Relaxed structures: Fd-3m Si(100) on P21/c ZnAs2(100)

4 cells of Si(100) on 1 of ZnAs2(100), with [01-1] along [010]; the film is strained by +3.9% and −0.4% in the plane and −1.5% along its normal. The learned potential PET-MAD placed the film on the substrate, for up to three pairs of terminations. DFT then relaxed up to 6 Å on each side of the interface, with the rest of the substrate held and the rest of the film rigid, and the same atoms of each slab alone.

The interface (As48H8Si68Zn24), relaxed in r2SCAN+rVV10:
148
Lattice="7.6511 0 0 0 7.9776 0 0 0 64" pbc="T T F"
As 4.222 0.972 7.009
As 7.254 4.96 7.011
Zn 6.577 0.993 7.556
Zn 4.898 4.982 7.559
As 3.851 2.945 8.434
As 7.62 6.935 8.434
As 7.585 3.022 8.489
As 3.891 7.013 8.492
Zn 1.919 2.98 9.899
Zn 1.904 6.97 9.897
As 5.689 3 10.05
As 5.787 6.988 10.054
As 1.873 0.986 11.234
As 1.952 4.976 11.234
Zn 5.753 1.008 11.401
Zn 5.724 4.994 11.402
As 0.058 0.979 12.835
As 3.74 1.01 12.794
As 0.085 4.999 12.794
As 3.768 4.968 12.835
As 0.574 2.997 14.124
As 3.251 6.986 14.124
Zn 3.054 2.981 14.155
Zn 0.772 6.97 14.155
As 4.4 2.976 16.19
Zn 6.88 2.992 16.159
Zn 4.597 6.981 16.159
As 7.077 6.965 16.19
As 3.911 0.975 17.52
As 7.593 1.005 17.479
As 3.883 4.994 17.479
As 7.566 4.963 17.52
Zn 1.908 0.994 18.942
Zn 1.917 4.983 18.942
As 5.774 0.993 19.07
As 5.702 4.982 19.07
As 1.877 2.989 20.287
As 1.949 6.978 20.287
Zn 5.743 2.989 20.415
Zn 5.734 6.977 20.415
As 3.74 3.008 21.837
As 0.085 6.996 21.837
As 0.058 2.977 21.878
As 3.768 6.966 21.878
Zn 0.772 0.99 23.199
As 3.251 1.006 23.168
As 0.574 4.995 23.168
Zn 3.054 4.979 23.199
Zn 4.597 1.001 25.202
As 7.077 0.985 25.233
As 4.4 4.974 25.233
Zn 6.88 4.99 25.202
As 7.593 3.003 26.523
As 3.883 6.992 26.523
As 3.911 2.972 26.564
As 7.566 6.961 26.564
Zn 1.898 2.933 27.985
Zn 1.92 7.023 27.984
As 5.778 2.976 28.104
As 5.696 6.998 28.104
As 1.875 4.979 29.229
As 1.941 0.99 29.441
Zn 5.74 4.988 29.387
Zn 5.725 1 29.484
As 0.055 4.924 30.796
As 3.738 5.037 30.759
As 0.041 0.976 30.971
As 3.798 1.01 31.013
Zn 0.596 3 32.234
As 3.129 3.12 32.17
As 0.684 6.849 32.173
Zn 3.216 6.943 32.232
Si 0.027 3.718 34.38
Si 3.793 3.782 34.44
Si 0.021 6.178 34.441
Si 3.786 6.234 34.381
Si 5.75 3.1 35.589
Si 5.713 6.856 35.589
Si 1.894 3.128 35.703
Si 1.919 6.831 35.703
Si 5.731 0.989 36.819
Si 1.906 0.99 36.862
Si 5.732 4.978 37.059
Si 1.907 4.979 37.161
Si 3.826 0.99 38.27
Si 7.637 0.99 38.27
Si 3.842 4.987 38.432
Si 7.622 4.969 38.432
Si 3.819 2.984 39.674
Si 7.644 2.984 39.674
Si 3.819 6.973 39.674
Si 7.644 6.973 39.674
Si 1.906 2.984 41.04
Si 5.731 2.984 41.04
Si 1.906 6.973 41.04
Si 5.731 6.973 41.04
Si 1.906 0.99 42.35
Si 5.731 0.99 42.35
Si 1.906 4.979 42.35
Si 5.731 4.979 42.35
Si 3.819 0.99 43.716
Si 7.644 0.99 43.716
Si 3.819 4.979 43.716
Si 7.644 4.979 43.716
Si 3.819 2.984 45.026
Si 7.644 2.984 45.026
Si 3.819 6.973 45.026
Si 7.644 6.973 45.026
Si 1.906 2.984 46.392
Si 5.731 2.984 46.392
Si 1.906 6.973 46.392
Si 5.731 6.973 46.392
Si 1.906 0.99 47.702
Si 5.731 0.99 47.702
Si 1.906 4.979 47.702
Si 5.731 4.979 47.702
Si 3.819 0.99 49.068
Si 7.644 0.99 49.068
Si 3.819 4.979 49.068
Si 7.644 4.979 49.068
Si 3.819 2.984 50.378
Si 7.644 2.984 50.378
Si 3.819 6.973 50.378
Si 7.644 6.973 50.378
Si 1.905 2.988 51.741
Si 5.731 2.988 51.741
Si 1.905 6.976 51.741
Si 5.731 6.976 51.741
Si 1.931 0.995 53.05
Si 5.757 0.995 53.05
Si 1.931 4.983 53.05
Si 5.757 4.983 53.05
Si 0.021 1.001 54.417
Si 3.847 1.001 54.417
Si 0.021 4.989 54.417
Si 3.847 4.989 54.417
Si 3.53 2.995 55.657
Si 7.356 2.995 55.657
Si 3.53 6.984 55.657
Si 7.356 6.984 55.657
H 2.056 2.997 55.851
H 5.882 2.997 55.851
H 2.056 6.986 55.851
H 5.882 6.986 55.851
H 0.237 2.993 57.043
H 4.063 2.993 57.043
H 0.237 6.982 57.043
H 4.063 6.982 57.043

The strained slab of Fd-3m Si(100) alone (H8Si68), relaxed in r2SCAN+rVV10:
76
Lattice="7.6511 0 0 0 7.9776 0 0 0 35.84" pbc="T T F"
Si 7.64 3.694 6.248
Si 3.815 6.253 6.251
Si 3.815 3.997 6.956
Si 7.641 5.949 6.957
Si 1.802 3.092 7.698
Si 5.827 3.092 7.698
Si 2.002 6.857 7.698
Si 5.628 6.857 7.698
Si 1.901 0.985 8.927
Si 5.729 0.985 8.927
Si 1.902 4.974 9.198
Si 5.728 4.975 9.197
Si 3.815 0.996 10.359
Si 7.641 0.977 10.361
Si 3.816 4.989 10.537
Si 7.641 4.961 10.537
Si 3.816 2.981 11.771
Si 7.641 2.981 11.771
Si 3.816 6.969 11.771
Si 7.641 6.969 11.771
Si 1.903 2.981 13.137
Si 5.729 2.981 13.137
Si 1.903 6.97 13.137
Si 5.729 6.97 13.137
Si 1.903 0.986 14.446
Si 5.729 0.986 14.446
Si 1.903 4.975 14.446
Si 5.729 4.975 14.446
Si 3.816 0.986 15.813
Si 7.641 0.986 15.813
Si 3.816 4.975 15.813
Si 7.641 4.975 15.813
Si 3.816 2.981 17.122
Si 7.641 2.981 17.122
Si 3.816 6.969 17.122
Si 7.641 6.969 17.122
Si 1.903 2.981 18.488
Si 5.729 2.981 18.488
Si 1.903 6.97 18.488
Si 5.729 6.97 18.488
Si 1.903 0.986 19.798
Si 5.729 0.986 19.798
Si 1.903 4.975 19.798
Si 5.729 4.975 19.798
Si 3.816 0.986 21.164
Si 7.641 0.986 21.164
Si 3.816 4.975 21.164
Si 7.641 4.975 21.164
Si 3.816 2.981 22.474
Si 7.641 2.981 22.474
Si 3.816 6.969 22.474
Si 7.641 6.969 22.474
Si 1.902 2.984 23.837
Si 5.728 2.984 23.837
Si 1.902 6.973 23.837
Si 5.728 6.973 23.837
Si 1.928 0.991 25.146
Si 5.754 0.991 25.146
Si 1.928 4.98 25.146
Si 5.754 4.98 25.146
Si 0.018 0.997 26.513
Si 3.844 0.997 26.513
Si 0.018 4.986 26.513
Si 3.844 4.986 26.513
Si 3.527 2.991 27.754
Si 7.353 2.991 27.754
Si 3.527 6.98 27.754
Si 7.353 6.98 27.754
H 2.053 2.993 27.948
H 5.879 2.993 27.948
H 2.053 6.982 27.948
H 5.879 6.982 27.948
H 0.234 2.99 29.139
H 4.06 2.99 29.139
H 0.234 6.979 29.139
H 4.06 6.979 29.139
